Relaxed surfaces of Ni3Sc (Cmcm)

Miller indices refer to the conventional cell with roughly a = 9.5 Å, b = 13.5 Å, c = 4.8 Å. A slab's termination, or an adsorbate's site, needn't be the most stable one. Unless it was free, the lattice is the bulk crystal's, which may come from another functional.

A (310) slab (72 Ni and 24 Sc atoms, net moment 16.5 μB), relaxed in r2SCAN with the first 37 atoms held:
96
Lattice="4.7615 0 0 0 20.9177 0 0 0 28.0267" pbc="T T F"
Sc 1.19 9.139 11.676
Ni 0 1.078 12.085
Ni 2.381 1.078 12.085
Ni 1.19 6.333 12.093
Ni 0 11.537 12.085
Ni 2.381 11.537 12.085
Ni 3.571 16.74 12.076
Sc 3.571 13.934 12.493
Sc 1.19 3.736 12.704
Ni 1.19 20.068 12.841
Ni 3.571 9.587 12.852
Sc 1.19 15.819 12.932
Ni 3.571 5.089 13.02
Ni 3.571 2.472 13.615
Ni 0 7.691 13.626
Ni 2.381 7.691 13.626
Ni 1.19 12.91 13.637
Ni 0 18.15 13.626
Ni 2.381 18.15 13.626
Ni 1.19 10.293 14.233
Sc 3.571 20.481 14.32
Ni 1.19 5.795 14.401
Ni 3.571 16.232 14.411
Sc 3.571 11.646 14.548
Sc 1.19 1.448 14.759
Ni 0 3.846 15.168
Ni 2.381 3.846 15.168
Ni 3.571 9.049 15.159
Ni 0 14.304 15.168
Ni 2.381 14.304 15.168
Ni 1.19 19.56 15.176
Sc 3.571 6.243 15.576
Sc 1.19 16.962 15.787
Ni 3.571 1.896 15.934
Ni 1.19 12.377 15.924
Sc 1.19 8.128 16.015
Ni 3.571 18.315 16.102
Ni 0.019 2.323 7.589
Ni 2.362 2.323 7.589
Ni 3.571 17.569 7.57
Ni 1.19 0.311 8.232
Sc 3.571 14.704 8.253
Sc 3.571 6.089 8.397
Ni 1.19 4.475 8.507
Sc 1.19 16.871 8.636
Ni 3.571 3.634 8.985
Ni 1.19 13.984 9.044
Ni 0 19.212 9.002
Ni 2.381 19.212 9.002
Ni 2.386 8.68 9.244
Ni 4.757 8.68 9.244
Sc 3.571 0.664 9.277
Sc 1.19 11.432 9.519
Ni 1.19 6.747 9.65
Ni 3.571 17.272 9.806
Sc 1.19 2.433 9.957
Ni 3.571 12.823 10.152
Ni 3.571 10.259 10.47
Ni 2.383 15.362 10.534
Ni 4.76 15.362 10.534
Ni 1.19 20.581 10.524
Ni 2.39 4.917 10.595
Ni 4.752 4.917 10.595
Sc 3.571 7.241 11.249
Ni 1.19 17.922 11.214
Ni 3.571 2.98 11.314
Ni 1.19 13.453 11.318
Sc 3.571 19.345 11.439
Ni 1.19 5.21 16.685
Ni 0.021 10.457 16.681
Ni 2.36 10.457 16.681
Ni 3.571 15.688 16.718
Ni 0.001 20.899 16.711
Ni 2.38 20.899 16.711
Ni 1.19 2.608 17.296
Sc 3.571 12.856 17.369
Ni 1.19 18.992 17.466
Ni 3.571 8.557 17.554
Sc 3.571 4.042 17.765
Sc 1.19 14.659 17.85
Ni 0.001 6.634 18.112
Ni 2.38 6.634 18.112
Ni 3.571 1.345 18.19
Ni 0.003 17.048 18.231
Ni 2.378 17.048 18.231
Ni 1.19 11.852 18.29
Ni 3.571 10.695 18.707
Sc 3.571 19.384 18.691
Ni 1.19 4.637 18.929
Sc 1.19 9.241 18.861
Ni 3.571 15.009 18.937
Sc 1.19 0.439 19.139
Ni 0.008 2.708 19.68
Ni 2.373 2.708 19.68
Ni 1.19 18.644 19.722
Ni 3.571 0.673 20.379

A (221) slab (72 Ni and 24 Sc atoms, net moment 16.3 μB), relaxed in r2SCAN with the first 34 atoms held:
96
Lattice="8.2859 0 0 2.8444 12.2986 0 0 0 26.7662" pbc="T T F"
Ni 2.154 2.783 11.434
Ni 7.685 8.925 11.443
Ni 10.48 12.005 11.436
Ni 4.892 5.838 11.458
Sc 7.802 2.53 11.743
Ni 5.034 8.659 11.768
Ni 1.422 0.619 12.201
Ni 5.565 0.619 12.201
Ni 2.844 6.768 12.201
Ni 6.987 6.768 12.201
Ni 8.94 4.877 12.633
Sc 6.173 11.006 12.658
Ni 9.082 7.699 12.943
Ni 3.495 1.531 12.965
Ni 6.29 4.611 12.959
Ni 3.534 10.753 12.967
Sc 3.328 4.34 13.29
Sc 9.061 10.338 13.476
Ni 1.422 2.462 13.707
Ni 5.565 2.462 13.707
Ni 2.844 8.612 13.707
Ni 6.987 8.612 13.707
Sc 4.914 6.885 13.938
Sc 7.802 0.584 14.124
Ni 7.636 3.394 14.449
Ni 2.154 6.47 14.447
Ni 4.84 0.313 14.456
Ni 4.892 9.525 14.471
Ni 2.19 0.047 14.781
Sc 7.802 6.217 14.756
Ni 1.422 4.306 15.214
Ni 5.565 4.306 15.214
Ni 2.844 10.455 15.214
Ni 6.987 10.455 15.214
Sc 8.875 2.708 7.696
Ni 6.916 1.008 7.827
Ni 2.706 1.186 7.814
Ni 4.37 7.211 7.805
Ni 8.522 7.258 7.984
Sc 7.599 11.509 8.012
Sc 2.507 5.494 8.133
Ni 4.817 1.977 8.415
Ni 7.572 5.267 8.478
Ni 2.246 8.263 8.506
Ni 4.981 11.444 8.507
Sc 10.657 11.152 8.725
Ni 2.847 3.107 9.087
Ni 6.823 3.089 9.147
Ni 5.105 5.01 9.074
Ni 4.276 9.241 9.173
Ni 8.53 9.249 9.201
Sc 6.238 7.465 9.585
Ni 0.644 1.092 9.706
Ni 9.054 3.993 9.856
Ni 6.356 10.172 9.934
Ni 6.234 0.918 9.975
Ni 3.587 7.067 9.976
Sc 3.31 0.671 10.279
Sc 9.077 6.616 10.461
Ni 2.847 4.907 10.665
Ni 6.993 4.914 10.719
Ni 4.264 11.045 10.705
Ni 8.42 11.073 10.695
Sc 4.891 3.159 10.959
Sc 2.368 9.196 11.104
Ni 8.933 8.625 15.602
Sc 3.325 2.356 15.661
Ni 9.071 11.379 15.944
Ni 0.69 2.186 15.991
Ni 3.506 5.188 15.974
Ni 6.345 8.288 15.959
Sc 3.336 8.027 16.307
Sc 6.239 1.802 16.4
Ni 8.264 0.056 16.743
Ni 1.445 6.124 16.72
Ni 5.576 6.159 16.731
Ni 6.947 12.288 16.676
Sc 4.906 10.602 16.956
Sc 7.605 4.414 17.323
Ni 4.82 3.891 17.478
Ni 7.712 7.117 17.489
Ni 10.385 10.213 17.542
Ni 2.026 0.98 17.592
Ni 2.037 3.701 17.572
Sc 7.859 9.803 17.85
Ni 5.542 8.055 18.108
Ni 4.138 1.772 18.199
Ni 8.325 2.038 18.223
Ni 9.878 7.926 18.2
Ni 6.031 0.055 18.253
Sc 3.534 5.842 18.53
Ni 6.221 2.56 18.847
Ni 3.617 8.997 18.786
Ni 6.302 11.802 18.829
Ni 9.241 5.71 18.908
Sc 3.095 11.898 19.173

A (010) slab (72 Ni and 24 Sc atoms, net moment 16.3 μB), relaxed in r2SCAN:
96
Lattice="4.7615 0 0 0 18.9921 0 0 0 28.4812" pbc="T T F"
Ni 0.024 0.015 7.533
Ni 2.357 0.015 7.533
Ni 0.047 4.823 7.693
Ni 2.334 4.823 7.693
Sc 1.19 2.257 8.341
Sc 1.19 16.855 8.387
Sc 1.19 7.394 8.467
Sc 1.19 11.33 8.522
Ni 3.571 1.174 9.144
Ni 3.571 10.64 9.145
Ni 3.571 17.781 9.106
Ni 3.571 3.593 9.231
Ni 3.571 5.994 9.237
Ni 3.571 8.411 9.186
Ni 3.571 13.073 9.196
Ni 3.571 15.343 9.228
Ni 1.19 0.009 10.119
Sc 1.19 4.775 10.164
Sc 1.19 14.195 10.211
Ni 1.19 9.456 10.264
Ni 0.01 2.353 10.833
Ni 2.371 2.353 10.833
Ni 0.005 11.851 10.819
Ni 2.376 11.851 10.819
Ni 0.007 16.607 10.807
Ni 2.374 16.607 10.807
Ni 0.011 7.176 10.855
Ni 2.369 7.176 10.855
Sc 3.571 9.511 11.55
Sc 3.571 18.978 11.493
Ni 3.571 4.729 11.636
Ni 3.571 14.256 11.6
Ni 1.19 1.164 12.538
Ni 1.19 17.815 12.511
Ni 1.19 3.556 12.56
Ni 1.19 5.931 12.56
Ni 1.19 8.316 12.597
Ni 1.19 10.684 12.557
Ni 1.19 13.056 12.56
Ni 1.19 15.432 12.556
Sc 3.571 2.501 13.272
Sc 3.571 6.969 13.273
Sc 3.571 12.039 13.265
Sc 3.571 16.469 13.265
Ni 0 4.739 14.241
Ni 2.381 4.739 14.241
Ni 0 9.524 14.241
Ni 2.381 9.524 14.241
Ni 0 14.251 14.241
Ni 2.381 14.251 14.241
Ni 0 18.968 14.241
Ni 2.381 18.968 14.241
Sc 1.19 2.501 15.209
Sc 1.19 6.969 15.208
Sc 1.19 12.039 15.216
Sc 1.19 16.469 15.216
Ni 3.571 1.164 15.943
Ni 3.571 3.556 15.921
Ni 3.571 5.931 15.921
Ni 3.571 8.316 15.884
Ni 3.571 10.684 15.924
Ni 3.571 13.056 15.922
Ni 3.571 15.432 15.925
Ni 3.571 17.815 15.97
Ni 1.19 4.729 16.845
Sc 1.19 9.511 16.932
Ni 1.19 14.256 16.881
Sc 1.19 18.978 16.989
Ni 2.391 2.353 17.649
Ni 4.752 2.353 17.649
Ni 2.392 7.176 17.626
Ni 4.75 7.176 17.626
Ni 2.386 11.851 17.662
Ni 4.756 11.851 17.662
Ni 2.388 16.607 17.674
Ni 4.755 16.607 17.674
Ni 3.571 9.456 18.217
Sc 3.571 4.775 18.317
Sc 3.571 14.195 18.27
Ni 3.571 0.009 18.362
Ni 1.19 5.994 19.245
Ni 1.19 1.174 19.338
Ni 1.19 3.593 19.25
Ni 1.19 8.411 19.295
Ni 1.19 10.64 19.336
Ni 1.19 13.073 19.285
Ni 1.19 15.343 19.253
Ni 1.19 17.781 19.376
Sc 3.571 7.394 20.015
Sc 3.571 11.33 19.959
Sc 3.571 2.257 20.14
Sc 3.571 16.855 20.094
Ni 2.428 4.823 20.788
Ni 4.714 4.823 20.788
Ni 2.405 0.015 20.948
Ni 4.738 0.015 20.948
